Relaxed surfaces of TiPd5 (Cmmm)

Miller indices refer to the conventional cell with roughly a = 4.0 Å, b = 11.6 Å, c = 4.0 Å. A slab's termination, or an adsorbate's site, needn't be the most stable one. Unless it was free, the lattice is the bulk crystal's, which may come from another functional.

A (131) slab (20 Pd and 4 Ti atoms), relaxed in RPBE:
24
Lattice="5.651 0 0 1.4433 7.2411 0 0 0 21.6573" pbc="T T F"
Pd 4.259 3.881 7.348
Pd 5.618 1.516 7.377
Pd 2.789 1.574 7.389
Pd 2.809 6.273 7.413
Pd 5.679 6.264 7.385
Ti 1.362 3.999 7.65
Ti 4.216 2.243 9.567
Pd 2.828 4.617 9.639
Pd 1.367 2.272 9.653
Pd 5.622 4.666 9.683
Pd 4.228 7.156 9.736
Pd 7.038 7.157 9.726
Pd 2.785 2.992 11.921
Pd 5.626 2.99 11.931
Pd 4.202 0.635 12.004
Pd 1.391 5.482 11.974
Pd 4.185 5.53 12.019
Ti 1.354 0.664 12.091
Ti 5.651 6.149 14.007
Pd 4.203 3.874 14.244
Pd 2.78 1.333 14.269
Pd 5.602 1.391 14.28
Pd 1.334 3.883 14.273
Pd 2.754 6.266 14.309

A (131) slab with CO added as an adsorbate (1 C, 1 O, 40 Pd and 8 Ti atoms), relaxed in RPBE with the first 24 atoms held:
50
Lattice="-4.2077 7.2411 0 -7.0942 -7.2411 0 0 0 21.6573" pbc="T T F"
Pd -7.127 -5.726 6.127
Pd -8.486 -3.36 6.098
Pd -7.067 -0.977 6.135
Pd -1.416 -0.977 6.135
Pd -5.683 1.516 6.127
Pd -8.513 1.574 6.139
Pd -2.862 1.574 6.139
Pd -7.043 3.881 6.098
Pd -9.936 -0.968 6.163
Pd -4.285 -0.968 6.163
Ti -5.732 -3.242 6.4
Ti -4.289 3.999 6.4
Ti -7.086 2.243 8.317
Ti -1.435 2.243 8.317
Pd -5.727 -4.969 8.403
Pd -7.124 -2.575 8.433
Pd -4.266 -2.624 8.389
Pd -4.284 2.272 8.403
Pd -2.823 4.617 8.389
Pd -5.68 4.666 8.433
Pd -8.517 -0.085 8.486
Pd -5.708 -0.084 8.476
Pd -2.866 -0.085 8.486
Pd -4.264 7.157 8.476
Pd -7.115 -4.265 10.699
Pd -4.314 -4.264 10.679
Pd -5.697 -1.761 10.713
Ti -9.952 0.659 10.745
Pd -5.681 2.979 10.681
Pd -2.863 2.984 10.67
Pd -4.249 5.484 10.741
Pd -8.569 -1.71 10.787
Pd -2.907 -1.722 10.752
Pd -7.114 0.627 10.764
Pd -1.439 0.624 10.766
Ti -4.298 0.667 10.825
Ti -7.055 -1.115 12.747
Ti -1.506 -1.137 12.746
Pd -8.556 -3.389 12.991
Pd -5.78 -3.307 13.04
Pd -2.866 1.34 13.018
Pd -5.704 1.369 13.032
Pd -7.104 3.854 12.989
Pd -4.319 3.887 13.026
Pd -7.131 -5.87 13.089
Pd -9.966 -0.995 13.132
Pd -4.301 -0.973 13.057
Pd -8.544 1.339 13.065
C -9.956 0.61 14.482
O -9.934 0.663 15.667

A (131) slab with CO added as an adsorbate (1 C, 1 O, 40 Pd and 8 Ti atoms), relaxed in RPBE with the first 24 atoms held:
50
Lattice="-4.2077 7.2411 0 -7.0942 -7.2411 0 0 0 21.6573" pbc="T T F"
Pd -7.127 -5.726 6.127
Pd -8.486 -3.36 6.098
Pd -7.067 -0.977 6.135
Pd -1.416 -0.977 6.135
Pd -5.683 1.516 6.127
Pd -8.513 1.574 6.139
Pd -2.862 1.574 6.139
Pd -7.043 3.881 6.098
Pd -9.936 -0.968 6.163
Pd -4.285 -0.968 6.163
Ti -5.732 -3.242 6.4
Ti -4.289 3.999 6.4
Ti -7.086 2.243 8.317
Ti -1.435 2.243 8.317
Pd -5.727 -4.969 8.403
Pd -7.124 -2.575 8.433
Pd -4.266 -2.624 8.389
Pd -4.284 2.272 8.403
Pd -2.823 4.617 8.389
Pd -5.68 4.666 8.433
Pd -8.517 -0.085 8.486
Pd -5.708 -0.084 8.476
Pd -2.866 -0.085 8.486
Pd -4.264 7.157 8.476
Pd -7.128 -4.262 10.678
Pd -4.299 -4.269 10.68
Pd -5.703 -1.788 10.717
Pd -1.453 0.629 10.737
Pd -5.69 2.957 10.67
Pd -2.876 2.985 10.675
Pd -4.273 5.457 10.749
Pd -8.576 -1.721 10.777
Pd -2.902 -1.738 10.782
Ti -9.955 0.649 10.825
Pd -7.083 0.603 10.777
Ti -4.295 0.629 10.776
Ti -7.101 -1.132 12.761
Ti -1.449 -0.991 12.753
Pd -7.16 -5.866 13.034
Pd -8.557 -3.382 12.998
Pd -5.767 -3.375 13.02
Pd -4.367 -0.982 13.024
Pd -8.563 1.3 13.004
Pd -2.876 1.294 13.002
Pd -10.033 -1.004 13.067
Pd -5.751 1.376 13.115
Pd -4.315 3.827 13.102
Pd -7.093 3.86 13.076
C -5.697 3.091 14.448
O -5.752 3.062 15.633
